Relaxed surfaces of Cr5S9 (R-3m)

Miller indices refer to the conventional cell with roughly a = 10.1 Å, c = 16.9 Å. A slab's termination, or an adsorbate's site, needn't be the most stable one. Unless it was free, the lattice is the bulk crystal's, which may come from another functional.

A (20-25) slab (40 Cr and 72 S atoms, net moment 72.1 μB), relaxed in r2SCAN with the first 50 atoms held:
112
Lattice="10.2202 0 0 -5.1101 18.3766 0 0 0 26.869" pbc="T T F"
Cr -3.535 17.642 11.232
Cr 0 17.642 11.232
Cr 3.535 17.642 11.232
S 3.352 0.811 11.61
S 6.869 0.811 11.61
S 3.456 5.733 11.646
S 6.765 5.733 11.646
S 0 5.801 11.677
S 0 0.912 11.812
Cr -1.767 7.359 12.046
Cr 1.767 7.359 12.046
Cr 5.11 7.407 12.297
S -3.401 13.618 12.418
S 3.401 13.618 12.418
S 0 8.874 12.528
Cr 0 11.272 12.552
S 0 13.669 12.576
S 3.401 8.925 12.685
S 6.82 8.925 12.685
Cr 5.11 15.136 12.807
Cr -1.767 15.184 13.058
Cr 1.767 15.184 13.058
S 5.11 3.254 13.292
S 0 16.742 13.426
S 1.759 3.356 13.494
S 8.462 3.356 13.494
S -3.456 16.81 13.458
S 3.456 16.81 13.458
Cr 0 4.901 13.871
Cr 3.535 4.901 13.871
Cr 6.685 4.901 13.871
S -1.759 6.446 14.249
S 1.759 6.446 14.249
S -1.654 11.369 14.285
S 1.654 11.369 14.285
S 5.11 11.437 14.317
S 5.11 6.548 14.451
Cr -3.343 12.994 14.685
Cr 3.343 12.994 14.685
Cr 0 13.042 14.936
S 3.401 0.877 15.057
S 6.82 0.877 15.057
S 0 0.928 15.215
S 5.11 14.51 15.167
Cr 5.11 16.907 15.191
S -1.709 14.561 15.324
S 1.709 14.561 15.324
Cr 5.11 2.396 15.446
Cr 1.767 2.444 15.697
Cr 8.453 2.444 15.697
S 3.351 2.541 7.131
S 6.869 2.541 7.131
S 0 2.412 7.237
Cr 0 0.22 7.53
S 0 5.302 7.538
Cr 5.11 3.975 7.742
Cr 1.789 3.986 8.001
Cr 8.431 3.986 8.001
S 3.457 5.585 8.154
S 6.763 5.585 8.154
S 1.7 0.034 8.93
S 8.52 0.034 8.93
S 5.11 0.156 8.973
Cr 3.397 1.708 9.433
Cr 6.823 1.708 9.433
Cr 0 1.774 9.682
S -1.752 8.163 9.748
S 1.752 8.163 9.748
S 5.11 3.246 9.91
Cr 5.11 5.688 9.919
S 5.11 8.072 9.92
S 1.693 3.29 10.094
S 8.527 3.29 10.094
S 5.11 11 10.254
Cr 0 9.575 10.389
Cr 3.354 9.601 10.593
Cr 6.867 9.601 10.593
S 5.11 15.991 10.64
S -1.63 11.207 10.787
S 1.63 11.207 10.787
S -1.76 16.104 10.845
S 1.76 16.104 10.845
S 0 3.997 16.055
S 3.447 4.055 16.069
S 6.773 4.055 16.069
S 0 9.159 16.445
Cr -1.665 10.658 16.406
Cr 1.665 10.658 16.406
Cr 5.11 10.82 16.395
S 3.43 9.304 16.633
S 6.79 9.304 16.633
S 0 17.05 16.768
S -3.406 17.02 16.869
S 3.406 17.02 16.869
S -3.373 12.282 17.002
S 3.373 12.282 17.002
S 0 12.194 17.162
Cr 3.402 0.336 17.351
Cr 6.818 0.336 17.351
Cr 0 0.274 17.588
S 5.11 1.834 17.789
S 1.709 1.818 17.966
S 8.511 1.818 17.966
Cr 0 16.497 18.832
S 5.11 14.804 18.945
Cr -3.428 16.301 18.964
Cr 3.428 16.301 18.964
S -1.644 14.963 19.164
S 1.644 14.963 19.164
S -1.696 17.9 19.584
S 1.696 17.9 19.584
S 5.11 17.772 19.785
